Relaxed point defects in LiSiInTeSe3 (P1)

Each is one defect in a periodic cell, named by the atoms that it adds and removes. Nearby atoms may have rearranged, and its site needn't be the most stable one. Unless it was free, the lattice is the bulk crystal's, which may come from another functional.

One Se vacancy (In7Li7Se20Si7Te7, charge +2), relaxed in r2SCAN+rVV10:
48
Lattice="-8.758 2.939 -5.4536 -0.3063 -0.0171 10.901 5.9544 11.5457 -0.0038" pbc="T T T"
Se -4.503 7.386 -4
Te -6.926 4.388 -3.936
In -3.223 5.401 -3.009
In -2.807 11.848 -2.642
Se -4.222 9.975 -1.302
Se -1.44 1.863 -1.246
Se 1.639 9.946 -1.241
Se -1.366 13.478 -1.239
Se -4.392 4.167 -1.1
Li 0.127 11.714 -0.113
Li -0.034 0.035 -0.019
Si -2.837 3.02 0.138
Si -8.759 3.108 0.105
Li 0.176 5.548 0.127
Li -5.934 5.927 0.072
Si 3.11 8.861 0.116
Si -3.151 9.333 0.512
Se -7.59 4.529 1.473
Se -1.692 4.509 1.459
Te 1.826 7.237 1.546
Se 4.235 10.314 1.476
Se -1.483 10.389 1.466
Te -4.088 1.436 1.623
Te -4.01 7.364 1.661
In -6.007 3.009 2.881
In -0.041 3.023 2.873
In -0.021 8.746 2.98
Se -1.461 1.278 4.205
Se -4.517 4.748 4.198
Se 1.425 4.728 4.231
Se 1.41 10.526 4.226
Se -1.518 7.036 4.25
Se -4.521 10.548 4.265
Se -1.488 12.85 4.266
Li -3.105 2.839 5.388
Li 2.829 8.732 5.427
Si -5.975 5.95 5.491
Si -0.005 5.929 5.545
Li -3.113 8.71 5.467
Si -0.023 11.699 5.579
Se -4.801 1.603 6.907
Se 1.146 7.393 6.879
Te 4.688 10.109 7.012
Te -1.196 4.265 7.055
Te -1.312 10.107 7.053
In 2.766 11.658 8.3
In 2.713 5.986 8.39
Se 1.341 4.123 9.584

One Se vacancy (In7Li7Se20Si7Te7, charge -2), loosely relaxed in r2SCAN+rVV10:
48
Lattice="-8.758 2.939 -5.4536 -0.3063 -0.0171 10.901 5.9544 11.5457 -0.0038" pbc="T T T"
Se -4.394 7.38 -3.976
Te -6.902 4.369 -3.887
In -2.764 5.909 -2.529
In -3.475 11.645 -2.07
Se 1.605 9.889 -1.298
Se -1.401 13.498 -1.282
Se -4.3 4.221 -1.201
Se -1.351 7.501 -1.117
Si -3.01 8.929 -0.136
Li -0.053 11.606 -0.145
Si -2.846 3.024 0.081
Si -8.714 3.063 0.106
Li -5.923 5.83 0.137
Si 3.165 8.934 0.081
Li 0.09 5.856 0.194
Se 4.36 10.414 1.23
Se -1.661 10.254 1.314
Te -4.101 1.399 1.538
Se -1.668 4.43 1.475
Se -7.647 4.496 1.557
Te -4.057 7.237 1.601
Te 1.994 7.35 1.697
In -5.935 8.811 2.838
In -0.066 8.904 2.8
In -5.971 2.983 2.864
In -0.05 2.964 2.894
Se 1.446 4.676 4.209
Se -1.424 7.11 4.191
Se -4.532 10.522 4.23
Se -1.479 1.296 4.298
Se -4.537 4.713 4.26
Se 1.293 10.585 4.296
Se -1.506 12.894 4.25
Li 2.869 8.719 5.198
Li -3.132 2.908 5.509
Si 0.039 5.955 5.503
Li -3.037 8.782 5.496
Si -5.931 5.967 5.582
Si -0.153 11.71 5.678
Se 1.274 7.379 6.788
Se -4.806 1.592 6.947
Te 4.647 10.032 6.945
Te -1.223 4.351 6.963
Te -1.486 10.277 7.206
In 2.765 11.593 8.292
Se -1.748 1.873 9.575
Se 1.361 4.229 9.762
Li -0.258 0.102 10.788

One Se vacancy (In7Li7Se20Si7Te7, charge +1, atomic moments summing to 0.5 μB), relaxed in r2SCAN+rVV10:
48
Lattice="-8.758 2.939 -5.4536 -0.3063 -0.0171 10.901 5.9544 11.5457 -0.0038" pbc="T T T"
Se -4.51 7.378 -3.996
Te -6.913 4.371 -3.9
In -3.234 5.387 -3.017
In -2.858 11.805 -2.604
Se -4.22 9.952 -1.359
Se 1.648 9.943 -1.268
Se -1.358 13.466 -1.27
Se -1.42 1.859 -1.244
Se -4.385 4.162 -1.086
Li 0.123 11.69 -0.129
Li -0.013 0.033 -0.005
Si -2.824 3.009 0.14
Si -8.726 3.101 0.09
Li 0.144 5.603 0.141
Li -5.882 5.97 0.094
Si 3.109 8.85 0.098
Si -3.497 9.732 0.794
Se 4.253 10.305 1.44
Se -1.4 10.377 1.383
Se -7.559 4.528 1.453
Se -1.686 4.491 1.476
Te 1.824 7.241 1.538
Te -4.081 1.427 1.617
Te -4 7.402 1.614
In -5.996 3.003 2.884
In -0.026 3.019 2.889
In -0.053 8.785 2.914
Se -1.451 1.267 4.207
Se 1.43 4.73 4.238
Se -4.526 4.752 4.209
Se -1.503 7.043 4.231
Se -4.548 10.515 4.255
Se 1.426 10.486 4.255
Se -1.473 12.869 4.285
Li -3.095 2.837 5.377
Li 2.88 8.62 5.384
Si -5.996 5.94 5.502
Si -0.002 5.947 5.542
Li -3.112 8.706 5.453
Si -0.009 11.686 5.57
Se -4.767 1.587 6.897
Se 1.151 7.371 6.906
Te -1.203 4.268 7.036
Te -1.315 10.123 7.045
Te 4.718 10.108 6.997
In 2.791 11.641 8.294
In 2.729 5.881 8.368
Se 1.282 4.106 9.642

One Te vacancy (In7Li7Se21Si7Te6, charge +2), relaxed in r2SCAN+rVV10:
48
Lattice="-8.758 2.939 -5.4536 -0.3063 -0.0171 10.901 5.9544 11.5457 -0.0038" pbc="T T T"
Se -4.517 7.374 -3.94
In -2.78 5.925 -2.532
In -2.863 11.692 -2.55
Se -4.341 4.223 -1.316
Se -1.404 13.497 -1.299
Se -1.424 1.839 -1.209
Se -1.337 7.641 -1.226
Se -4.282 9.919 -1.22
Se 1.634 9.94 -1.183
Li 0.157 5.796 -0.095
Si -2.912 3.048 0.04
Li -5.931 5.803 0.015
Li 5.758 11.457 0.021
Li -0.026 11.618 -0.047
Si -8.776 3.076 0.092
Si -2.78 8.828 0.103
Si 3.084 8.801 0.149
Se -1.674 4.557 1.279
Se -7.642 4.534 1.454
Se -1.671 10.291 1.461
Te -4.107 1.46 1.559
Te -4.08 7.234 1.553
Te 1.834 7.181 1.597
Se 4.206 10.217 1.562
In -5.856 8.993 2.735
In -6.089 2.957 2.793
In -0.047 8.812 2.85
In -0.638 3.422 3.317
Se -1.585 1.242 4.24
Se 1.39 4.707 4.226
Se -1.471 7.057 4.242
Se 1.366 10.557 4.214
Se -4.491 10.58 4.27
Se -1.52 12.932 4.332
Se -4.473 4.46 4.356
Si -5.46 6.231 5.175
Li 2.843 8.725 5.349
Li -3.076 8.771 5.45
Si 0.03 6.001 5.591
Si -0.053 11.707 5.595
Li -3.092 2.735 5.776
Se 1.173 7.472 6.9
Se -4.915 1.575 7.04
Te -1.296 10.089 7.046
Te 4.65 10.091 6.978
Te -1.186 4.365 7.068
In 2.747 11.629 8.334
Se 1.558 4.082 9.526

One Te vacancy (In7Li7Se21Si7Te6, charge -2), loosely relaxed in r2SCAN+rVV10:
48
Lattice="-8.758 2.939 -5.4536 -0.3063 -0.0171 10.901 5.9544 11.5457 -0.0038" pbc="T T T"
Se -4.555 7.282 -4.03
In -2.869 5.979 -2.619
In -2.871 11.739 -2.554
Se -4.335 4.257 -1.276
Se -1.432 13.48 -1.252
Se -1.398 1.882 -1.152
Se -1.4 7.658 -1.212
Se -4.298 10.015 -1.195
Se 1.677 9.989 -1.217
Li -0.014 11.64 -0.066
Li -0.033 5.721 -0.001
Li -6.002 5.898 -0.012
Si -2.865 3.159 0.104
Si 3.123 8.826 0.117
Si -2.83 8.852 0.118
Li 0.124 0.292 0.32
Se -1.62 10.294 1.445
Te -4.156 1.484 1.481
Se -7.628 4.493 1.465
Se -1.678 4.465 1.474
Se 4.275 10.274 1.481
Te 1.847 7.228 1.577
Te -4.105 7.275 1.592
In 0.284 2.56 2.425
In -5.927 3.102 2.877
In -0.03 8.808 2.897
Se 1.343 4.657 4.141
Se -4.433 4.79 4.106
Se -1.47 7.106 4.244
Se 1.373 10.587 4.244
Se -1.548 1.285 4.309
Se -4.529 10.517 4.257
Se -1.471 13.074 4.401
Li -3.116 2.982 5.402
Si 0.024 5.881 5.49
Li -3.199 8.631 5.502
Li 2.819 8.736 5.486
Si -0.106 0.162 5.559
Si -6.099 5.591 5.638
Si -0.028 11.79 5.61
Se 1.152 7.358 6.866
Se -4.799 1.644 6.988
Te -1.282 4.356 7.007
Te -1.306 10.15 7.014
Te 4.684 10.065 7.075
In 2.838 11.71 8.347
In 2.706 5.86 8.368
Se 1.365 4.136 9.744

One Te vacancy (In7Li7Se21Si7Te6, charge +1, atomic moments summing to 0.5 μB), relaxed in r2SCAN+rVV10:
48
Lattice="-8.758 2.939 -5.4536 -0.3063 -0.0171 10.901 5.9544 11.5457 -0.0038" pbc="T T T"
Se -4.488 7.365 -3.974
In -2.806 5.974 -2.577
In -2.846 11.697 -2.572
Se -4.304 4.224 -1.317
Se -1.407 13.534 -1.332
Se -1.397 1.84 -1.231
Se -1.342 7.633 -1.205
Se 1.644 9.946 -1.205
Se -4.27 9.957 -1.224
Li 0.161 5.78 -0.072
Li -0.024 11.645 -0.079
Si -2.89 3.033 0.031
Li -5.915 5.806 0.007
Li 5.832 11.522 0.05
Si -8.76 3.09 0.109
Si -2.795 8.834 0.103
Si 3.11 8.802 0.115
Se -1.648 4.529 1.283
Se -1.644 10.294 1.443
Te -4.118 1.456 1.524
Se -7.612 4.529 1.465
Se 4.24 10.223 1.522
Te -4.072 7.236 1.56
Te 1.859 7.206 1.589
In -0.024 8.82 2.846
In -5.979 3.035 2.864
In -5.917 8.845 2.869
In -0.623 3.388 3.311
Se -4.424 4.65 4.222
Se 1.397 4.691 4.209
Se -1.446 7.068 4.223
Se -4.49 10.558 4.24
Se 1.382 10.564 4.223
Se -1.594 1.244 4.269
Se -1.487 12.976 4.325
Li -3.132 8.696 5.443
Li 2.848 8.714 5.368
Si -5.855 5.889 5.518
Si 0.039 5.991 5.581
Si -0.052 11.719 5.587
Li -3.209 2.873 5.655
Se 1.231 7.403 6.9
Se -4.896 1.585 7.022
Te -1.214 4.37 7.034
Te -1.298 10.086 7.016
Te 4.659 10.091 6.976
In 2.768 11.639 8.322
Se 1.441 4.091 9.637

One Te vacancy (In7Li7Se21Si7Te6, charge -1, atomic moments summing to 0.6 μB), relaxed in r2SCAN+rVV10:
48
Lattice="-8.758 2.939 -5.4536 -0.3063 -0.0171 10.901 5.9544 11.5457 -0.0038" pbc="T T T"
Se -4.576 7.349 -3.925
In -2.857 5.924 -2.622
In -2.863 11.701 -2.536
Se -4.317 4.228 -1.256
Se -1.359 13.432 -1.28
Se -1.425 7.641 -1.224
Se -4.31 9.991 -1.175
Se 1.691 9.998 -1.226
Se -1.401 1.858 -1.132
Si -8.769 3.121 0.019
Li -0.06 5.825 0.035
Li -5.955 5.887 -0.02
Li 0.012 11.615 -0.012
Si -2.857 3.127 0.13
Si -2.847 8.821 0.132
Si 3.122 8.822 0.111
Li 0.028 0.161 0.28
Se -7.606 4.525 1.423
Se -1.634 4.45 1.487
Se 4.253 10.241 1.524
Se -1.654 10.27 1.457
Te -4.152 1.51 1.571
Te -4.107 7.22 1.612
Te 1.838 7.236 1.572
In 0.416 2.762 2.375
In -6.01 3.104 2.905
In -0.045 8.805 2.897
Se -1.344 1.348 4.107
Se 1.422 4.687 4.14
Se -1.47 7.075 4.241
Se -4.527 10.522 4.235
Se 1.371 10.568 4.242
Se -4.653 4.786 4.33
Se -1.513 13.014 4.384
Li -3.089 2.912 5.315
Si 0.02 5.857 5.486
Li -3.19 8.641 5.494
Li 2.803 8.716 5.477
Si -0.034 11.767 5.603
Si -6.218 5.834 5.752
Se -4.776 1.646 6.932
Se 1.148 7.317 6.875
Te -1.303 4.307 6.96
Te -1.297 10.125 7.018
Te 4.691 10.132 6.974
In 2.835 11.712 8.319
In 2.733 5.856 8.361
Se 1.274 4.214 9.761

One Si vacancy (In7Li7Se21Si6Te7, charge -4), loosely relaxed in r2SCAN+rVV10:
48
Lattice="-8.758 2.939 -5.4536 -0.3063 -0.0171 10.901 5.9544 11.5457 -0.0038" pbc="T T T"
Li -8.659 3.014 -5.384
Te -6.904 4.579 -4.165
Se -4.357 7.541 -4.039
In -2.844 6.181 -2.697
In -2.845 11.683 -2.597
Se -4.238 4.299 -1.327
Se -1.425 1.836 -1.244
Se 1.637 9.914 -1.195
Se -1.438 13.401 -1.211
Se -4.251 10.039 -1.131
Se -1.354 7.631 -1.004
Li -5.945 5.841 -0.054
Si -2.882 3.093 0.04
Li -0.076 11.543 -0.029
Si -8.8 3.086 0.141
Li -0.03 5.693 0.078
Si 3.127 8.775 0.128
Si -2.851 8.821 0.213
Te -4.176 1.406 1.377
Se -7.548 4.444 1.468
Se -1.772 4.413 1.513
Se 4.301 10.238 1.455
Se -1.661 10.278 1.545
Te 1.933 7.159 1.647
Te -4.231 7.312 1.647
In -0.051 2.777 2.714
In 0.022 8.772 2.87
In -5.789 3.083 2.98
Se 1.312 4.64 4.152
Se -1.501 7.084 4.152
Se 1.424 10.55 4.237
Se -4.578 10.559 4.172
Se -1.437 12.834 4.211
Se -1.551 1.284 4.357
Se -4.521 4.644 4.368
Li -3.165 8.698 5.399
Li 2.88 8.748 5.418
Li -3.131 3.019 5.519
Si -0.029 5.916 5.472
Si -0.018 11.727 5.58
Se 1.185 7.427 6.696
Se -4.847 1.606 6.986
Te -1.26 4.43 7.04
Te -1.291 10.071 6.98
Te 4.657 10.084 7.076
In 2.474 5.883 8.43
In 2.737 11.668 8.353
Se 1.338 4.286 9.878

One Si vacancy (In7Li7Se21Si6Te7, charge -3, atomic moments summing to 0.6 μB), relaxed in r2SCAN+rVV10:
48
Lattice="-8.758 2.939 -5.4536 -0.3063 -0.0171 10.901 5.9544 11.5457 -0.0038" pbc="T T T"
Li -8.613 3.068 -5.389
Te -6.751 4.842 -4.391
Se -4.299 7.659 -4.037
In -2.871 6.176 -2.71
In -2.874 11.636 -2.592
Se -4.26 4.315 -1.31
Se -1.444 13.426 -1.292
Se -1.442 1.849 -1.216
Se 1.641 9.923 -1.215
Se -4.292 10.044 -1.082
Se -1.391 7.632 -1.007
Li -0.098 11.551 -0.065
Li -5.929 5.845 -0.002
Si -8.799 3.095 0.084
Si -2.912 3.089 0.061
Si 3.132 8.787 0.103
Li -0.079 5.738 0.158
Si -2.875 8.823 0.233
Te -4.209 1.397 1.391
Se -7.578 4.451 1.442
Se 4.335 10.228 1.425
Se -1.806 4.409 1.55
Se -1.657 10.269 1.548
Te 1.938 7.186 1.631
Te -4.169 7.238 1.699
In 0.02 2.84 2.677
In -5.851 3.064 2.937
In 0.029 8.777 2.882
Se -1.501 1.302 4.242
Se 1.368 4.642 4.184
Se -1.437 7.077 4.21
Se -4.59 10.504 4.167
Se -1.451 12.832 4.226
Se -4.598 4.696 4.291
Se 1.448 10.511 4.277
Li -3.148 3.036 5.391
Li -3.066 8.738 5.401
Si 0.007 5.876 5.533
Li 2.819 8.69 5.549
Si -0.006 11.729 5.577
Se -4.811 1.639 6.927
Se 1.199 7.282 6.892
Te -1.319 4.381 7.023
Te -1.251 10.086 7.011
Te 4.647 10.129 7.049
In 2.735 11.696 8.349
In 2.563 5.699 8.573
Se 1.068 4.112 9.831

One In vacancy (In6Li7Se21Si7Te7, charge -3), relaxed in r2SCAN+rVV10:
48
Lattice="-8.758 2.939 -5.4536 -0.3063 -0.0171 10.901 5.9544 11.5457 -0.0038" pbc="T T T"
Se -4.436 7.338 -3.975
Te -6.95 4.43 -3.929
In -2.834 11.68 -2.549
Se -4.188 4.207 -1.299
Se -1.527 7.678 -1.325
Se 1.651 9.967 -1.185
Se -1.398 13.432 -1.205
Se -1.422 1.788 -1.133
Se -4.292 10.071 -1.146
Li -0.179 5.841 -0.23
Li -5.802 5.761 -0.125
Li 0.003 0.024 0.057
Si -8.778 3.123 0.114
Si -2.936 3.077 0.07
Si -2.747 8.84 0.059
Si 3.119 8.769 0.098
Li 0.002 11.603 0.094
Se -1.683 4.47 1.439
Se -7.612 4.551 1.46
Te 1.834 7.157 1.515
Te -4.085 7.27 1.535
Se 4.294 10.199 1.467
Se -1.686 10.305 1.528
Te -4.103 1.45 1.637
In -0.035 8.76 2.811
In -5.984 3.075 2.875
In -0.041 3.06 2.865
Se 1.431 4.722 4.226
Se -1.421 7.088 4.232
Se -4.519 10.517 4.205
Se 1.411 10.475 4.237
Se -1.485 1.34 4.266
Se -4.569 4.747 4.253
Se -1.471 12.875 4.253
Li -3.168 8.579 5.495
Li 2.848 8.718 5.474
Li -3.047 3.099 5.597
Si -0.04 5.856 5.62
Si -5.937 6.089 5.581
Si -0.011 11.696 5.557
Se 1.238 7.361 6.843
Se -4.796 1.592 6.913
Te -1.261 10.082 7.028
Te 4.657 10.134 7.03
Te -1.447 4.64 7.148
In 2.76 5.846 8.303
In 2.773 11.704 8.369
Se 1.292 4.13 9.605

One In vacancy (In6Li7Se21Si7Te7, charge -2, atomic moments summing to 0.6 μB), relaxed in r2SCAN+rVV10:
48
Lattice="-8.758 2.939 -5.4536 -0.3063 -0.0171 10.901 5.9544 11.5457 -0.0038" pbc="T T T"
Se -4.137 7.083 -4.012
Te -6.929 4.434 -3.892
In -2.86 11.669 -2.543
Se -4.131 4.227 -1.342
Se -1.479 7.732 -1.283
Se -1.382 1.802 -1.186
Se 1.671 9.935 -1.196
Se -1.43 13.448 -1.231
Se -4.308 10.054 -1.13
Li -0.164 5.885 -0.161
Li -5.781 5.714 -0.113
Si -2.899 3.069 0.031
Li -0.016 11.588 0.026
Li 0.01 0.032 0.061
Si -8.802 3.119 0.107
Si 3.135 8.763 0.109
Si -2.744 8.863 0.084
Se -7.609 4.547 1.434
Se -1.684 4.475 1.421
Te 1.86 7.137 1.53
Te -4.076 7.257 1.52
Se 4.293 10.206 1.469
Se -1.677 10.33 1.545
Te -4.102 1.425 1.552
In -6.016 2.999 2.812
In -5.946 8.796 2.832
In 0.031 8.826 2.797
In -0.078 3.06 2.861
Se -4.576 4.665 4.18
Se -1.42 7.149 4.159
Se -4.497 10.515 4.217
Se -1.514 1.366 4.288
Se 1.441 10.503 4.262
Se -1.475 12.865 4.266
Se 1.327 4.668 4.368
Li -3.103 8.645 5.449
Si -5.881 5.984 5.548
Li 2.819 8.696 5.503
Li -3.14 3.029 5.605
Si -0.119 5.947 5.614
Si -0.013 11.698 5.58
Se 1.175 7.354 6.916
Se -4.829 1.59 6.967
Te -1.262 10.082 7.048
Te 4.659 10.121 7.026
Te -1.82 4.92 7.147
In 2.781 11.687 8.371
Se 1.365 4.197 9.69

One interstitial Se atom (In7Li7Se22Si7Te7, charge -2), loosely relaxed in r2SCAN+rVV10:
50
Lattice="-8.758 2.939 -5.4536 -0.3063 -0.0171 10.901 5.9544 11.5457 -0.0038" pbc="T T T"
Te -6.956 4.338 -4.081
Se -4.451 7.408 -4.128
In -2.876 5.945 -2.678
In -2.857 11.598 -2.515
Se -1.363 7.536 -1.281
Se 1.563 9.854 -1.26
Se -1.336 13.406 -1.337
Se -4.394 4.374 -1.24
Se -4.198 9.765 -1.154
Li -0.035 5.612 -0.249
Se 4.787 10.776 -0.184
Si -2.816 3.177 -0.096
Li -0.007 11.495 -0.116
Si -8.682 3.061 0.027
Li -5.935 5.95 0.069
Si -2.74 8.683 0.149
Si 3.243 9.037 0.143
Te 1.696 7.074 1.203
Te -4.029 1.433 1.289
Se -7.503 4.449 1.418
Se -1.671 4.522 1.394
Se -1.619 10.2 1.445
Te -4.056 7.177 1.664
Li 4.348 11.811 2.005
Se 3.561 9.566 2.524
In 0.152 3.169 2.711
In 0.086 8.69 2.731
In -5.812 2.967 2.811
Se -1.293 1.501 4.216
Se -4.378 4.65 4.236
Se 1.534 4.794 4.201
Se -1.417 7.081 4.16
Se -4.522 10.532 4.204
Se -1.351 12.965 4.187
Se 1.334 10.426 4.3
Li 2.931 8.62 5.182
Li -3.104 8.719 5.29
Si -5.88 5.881 5.463
Si 0.066 6.004 5.486
Li -3.091 2.879 5.605
Si -0.005 11.781 5.55
Se 1.279 7.418 6.815
Te 4.67 10.084 6.797
Te -1.361 10.157 6.896
Se -4.676 1.468 6.981
Te -1.176 4.415 6.972
In 2.815 5.924 8.32
In 2.993 11.539 8.572
Se -1.726 2.274 9.318
Se 1.44 4.035 9.523

One interstitial Se atom (In7Li7Se22Si7Te7, charge -1, atomic moments summing to 0.6 μB), relaxed in r2SCAN+rVV10:
50
Lattice="-8.758 2.939 -5.4536 -0.3063 -0.0171 10.901 5.9544 11.5457 -0.0038" pbc="T T T"
Te -6.968 4.339 -4.065
Se -4.482 7.421 -4.123
In -2.89 5.988 -2.672
In -2.758 11.552 -2.501
Se -4.36 4.332 -1.264
Se -1.371 7.552 -1.262
Se 1.548 9.877 -1.289
Se -1.323 13.41 -1.31
Se -4.194 9.785 -1.176
Li -0.019 5.646 -0.223
Se 4.745 10.989 -0.244
Si -2.824 3.144 -0.064
Li -0.011 11.506 -0.065
Si -8.688 3.062 0.039
Li -5.912 5.902 0.089
Si 3.241 9.088 0.081
Si -2.752 8.703 0.161
Te 1.735 7.124 1.207
Te -4.052 1.431 1.34
Se -7.525 4.443 1.444
Se -1.655 4.506 1.381
Se -1.631 10.203 1.475
Te -4.05 7.193 1.682
Li 4.393 11.929 2.004
Se 3.721 9.621 2.382
In 0.16 3.174 2.746
In 0.06 8.656 2.741
In -5.867 2.962 2.849
In -5.916 8.887 2.901
Se -1.3 1.511 4.245
Se -4.419 4.66 4.226
Se 1.546 4.78 4.241
Se -1.409 7.033 4.199
Se 1.403 10.39 4.227
Se -4.475 10.602 4.214
Se -1.371 12.868 4.18
Li 2.918 8.579 5.219
Li -3.106 8.711 5.303
Si -5.908 5.89 5.471
Si 0.076 5.966 5.543
Si 0.021 11.697 5.492
Li -3.098 2.909 5.556
Te 4.678 10.055 6.806
Se -4.74 1.512 6.896
Se 1.259 7.399 6.872
Te -1.291 10.087 6.894
Te -1.232 4.387 7.009
In 2.831 11.53 8.337
Se -1.744 2.1 9.36
Se 1.431 4.072 9.534

One interstitial Te atom (In7Li7Se21Si7Te8, charge -2), loosely relaxed in r2SCAN+rVV10:
50
Lattice="-8.758 2.939 -5.4536 -0.3063 -0.0171 10.901 5.9544 11.5457 -0.0038" pbc="T T T"
Te -6.997 4.319 -4.013
Se -4.444 7.373 -4.016
In -2.829 5.898 -2.572
In -3.134 11.873 -2.383
Se 1.297 9.805 -1.574
Se -4.395 4.298 -1.175
Se -1.327 7.475 -1.15
Se -1.322 13.469 -1.161
Se -4.225 9.709 -1.072
Si 2.91 8.847 -0.275
Li 0.015 11.505 -0.069
Si -2.848 3.064 -0.013
Li -5.974 5.937 0.041
Si -8.702 3.136 0.133
Li 0.064 5.72 0.058
Si -2.767 8.652 0.203
Te 4.484 10.735 0.176
Se -1.695 4.442 1.427
Te 1.909 7.277 1.434
Te 2.173 12.721 1.408
Se -7.499 4.511 1.543
Se -1.626 10.2 1.475
Te -4.077 7.072 1.684
In -5.686 2.85 2.658
In 0.002 3.03 2.825
In 0.109 8.868 2.887
Se 3.405 9.978 3.262
Se -4.709 10.434 3.962
Se 1.462 4.774 4.108
Se -1.46 7.106 4.084
Se -1.487 13.113 4.13
Li -8.355 4.085 4.229
Se -1.381 1.47 4.345
Se -4.446 4.632 4.292
Se 1.084 10.46 4.709
Li -3.232 8.72 5.254
Si -0.011 5.983 5.402
Li 3.041 8.642 5.35
Si -5.873 5.871 5.557
Li -3.172 2.857 5.662
Si -0.308 11.951 5.701
Se 1.174 7.375 6.755
Te -1.208 4.404 6.926
Te -1.753 10.375 6.941
Te 4.738 10.118 6.971
Se -4.871 1.578 7.092
In 2.653 5.751 8.127
In 2.834 11.51 8.472
Se -1.848 2.249 9.227
Se 1.367 4.057 9.706

One interstitial Te atom (In7Li7Se21Si7Te8, charge -1, atomic moments summing to 0.6 μB), loosely relaxed in r2SCAN+rVV10:
50
Lattice="-8.758 2.939 -5.4536 -0.3063 -0.0171 10.901 5.9544 11.5457 -0.0038" pbc="T T T"
Te -6.997 4.331 -3.989
Se -4.459 7.382 -4.009
In -2.831 5.918 -2.577
In -3.017 11.777 -2.309
Se 1.409 9.893 -1.506
Se -4.38 4.273 -1.216
Se -1.354 7.546 -1.18
Se -4.285 9.74 -1.066
Se -1.32 13.462 -1.115
Si 3.017 8.861 -0.244
Si -2.851 3.057 -0.024
Li 0.081 5.774 -0.017
Li -5.973 5.915 0.013
Li 0.023 11.529 0.023
Si -8.714 3.149 0.149
Si -2.807 8.668 0.198
Te 4.658 10.593 0.483
Se -1.65 4.458 1.344
Te 1.917 7.295 1.418
Te -3.824 1.264 1.467
Se -1.673 10.199 1.488
Se -7.496 4.499 1.563
Te -4.084 7.059 1.659
In -5.711 2.883 2.714
In 0.004 3.065 2.81
In 0.031 8.795 2.858
Se 3.555 10.062 3.116
Se -4.664 10.435 3.956
Se 1.45 4.791 4.135
Se -1.491 7.068 4.13
Se -1.507 13.065 4.093
Li -8.35 4.07 4.279
Se -4.449 4.659 4.277
Se -1.363 1.516 4.371
Se 1.136 10.468 4.548
Li -3.228 8.72 5.29
Li 2.93 8.62 5.357
Si -0.027 5.96 5.457
Li -3.149 2.914 5.624
Si -5.885 5.882 5.565
Si -0.318 11.866 5.618
Se 1.145 7.365 6.816
Se -4.954 1.649 6.944
Te -1.22 4.371 6.983
Te 4.658 10.138 6.965
Te -1.656 10.273 6.976
In 2.672 5.743 8.146
In 2.647 11.605 8.204
Se -1.9 2.057 9.26
Se 1.357 4.051 9.706

One interstitial Li atom (In7Li8Se21Si7Te7, charge +1), relaxed in r2SCAN+rVV10:
50
Lattice="-8.758 2.939 -5.4536 -0.3063 -0.0171 10.901 5.9544 11.5457 -0.0038" pbc="T T T"
Se -4.477 7.407 -3.962
Te -6.884 4.345 -3.869
In -2.881 5.861 -2.623
In -2.818 11.762 -2.533
Se -4.211 9.948 -1.255
Se -1.342 1.876 -1.206
Se -4.274 4.165 -1.207
Se -1.333 13.424 -1.194
Se -1.427 7.458 -1.093
Se 1.735 10.155 -1.083
Li -5.897 5.825 -0.014
Si -8.729 3.087 0.128
Si -2.792 3.052 0.126
Li 0.061 5.711 0.114
Si -2.804 8.838 0.148
Li 0.009 11.689 0.143
Si 3.152 8.821 0.151
Se -7.571 4.541 1.463
Se -1.646 4.47 1.514
Se -1.642 10.267 1.494
Se 4.317 10.264 1.487
Te -4.041 1.477 1.62
Te -4.053 7.209 1.586
Te 1.879 7.223 1.583
In -0.027 2.964 2.879
In -5.924 3.093 2.865
In -5.933 8.749 2.907
In -0.007 8.795 2.891
Se 1.441 4.693 4.195
Se -1.446 7.07 4.237
Se 1.474 10.499 4.217
Se -4.545 10.563 4.198
Se -1.401 12.889 4.192
Se -1.454 1.26 4.261
Se -4.481 4.771 4.26
Li -3.197 8.653 5.363
Li 2.963 8.71 5.377
Li -9.019 2.939 5.451
Li -3.086 2.92 5.459
Si 0.009 5.882 5.513
Si 0.058 11.74 5.503
Si -5.935 5.937 5.583
Se 1.35 7.287 6.773
Te -1.408 10.177 6.827
Se -4.787 1.601 6.925
Te -1.216 4.324 7.039
Te 4.717 10.085 7.031
In 2.876 11.739 8.28
Li 0.029 8.596 8.447
Se 1.353 4.138 9.71

One interstitial Si atom (In7Li7Se21Si8Te7, charge +4), loosely relaxed in r2SCAN+rVV10:
50
Lattice="-8.758 2.939 -5.4536 -0.3063 -0.0171 10.901 5.9544 11.5457 -0.0038" pbc="T T T"
Se -4.537 7.372 -3.924
Te -6.916 4.345 -3.848
In -3.01 5.681 -2.746
In -2.997 11.898 -2.402
Se -1.359 1.851 -1.175
Se -1.312 7.525 -1.199
Se -4.247 9.94 -1.239
Se 1.615 10.024 -1.158
Se -1.355 13.477 -1.231
Se -4.32 4.137 -1.145
Li -5.938 5.845 0
Si -8.734 3.118 0.148
Li 0.083 5.57 0.087
Li -0.05 11.765 0.108
Si -2.812 3.022 0.16
Si 3.104 8.624 0.193
Si -2.756 8.973 0.169
Se 4.198 10.228 1.393
Se -7.568 4.527 1.506
Se -1.678 4.48 1.517
Te -3.963 7.212 1.485
Se -1.593 10.334 1.537
Te -4.049 1.397 1.611
Te 1.834 7.084 1.651
In -5.926 3.035 2.87
In -0.038 3.004 2.908
In -0.01 8.764 2.916
In -5.821 8.656 2.985
Se -4.49 4.752 4.244
Se -4.511 10.539 4.212
Se -1.392 12.777 4.231
Se -1.464 1.27 4.273
Se 1.387 4.806 4.301
Se -1.555 7.109 4.266
Se 1.524 10.424 4.259
Li -3.116 2.901 5.441
Li -3.267 8.577 5.443
Li -3.062 14.443 5.439
Si -0.193 5.854 5.54
Li 2.965 8.726 5.502
Si 0.16 11.733 5.494
Si -5.958 5.89 5.573
Te -1.458 10.202 6.891
Se -4.841 1.617 6.976
Se 1.191 7.321 6.987
Te -1.226 4.225 7.11
Te 4.762 10.073 7.074
In 2.944 11.813 8.167
Si -0.099 8.704 8.393
Se 1.368 4.087 9.653
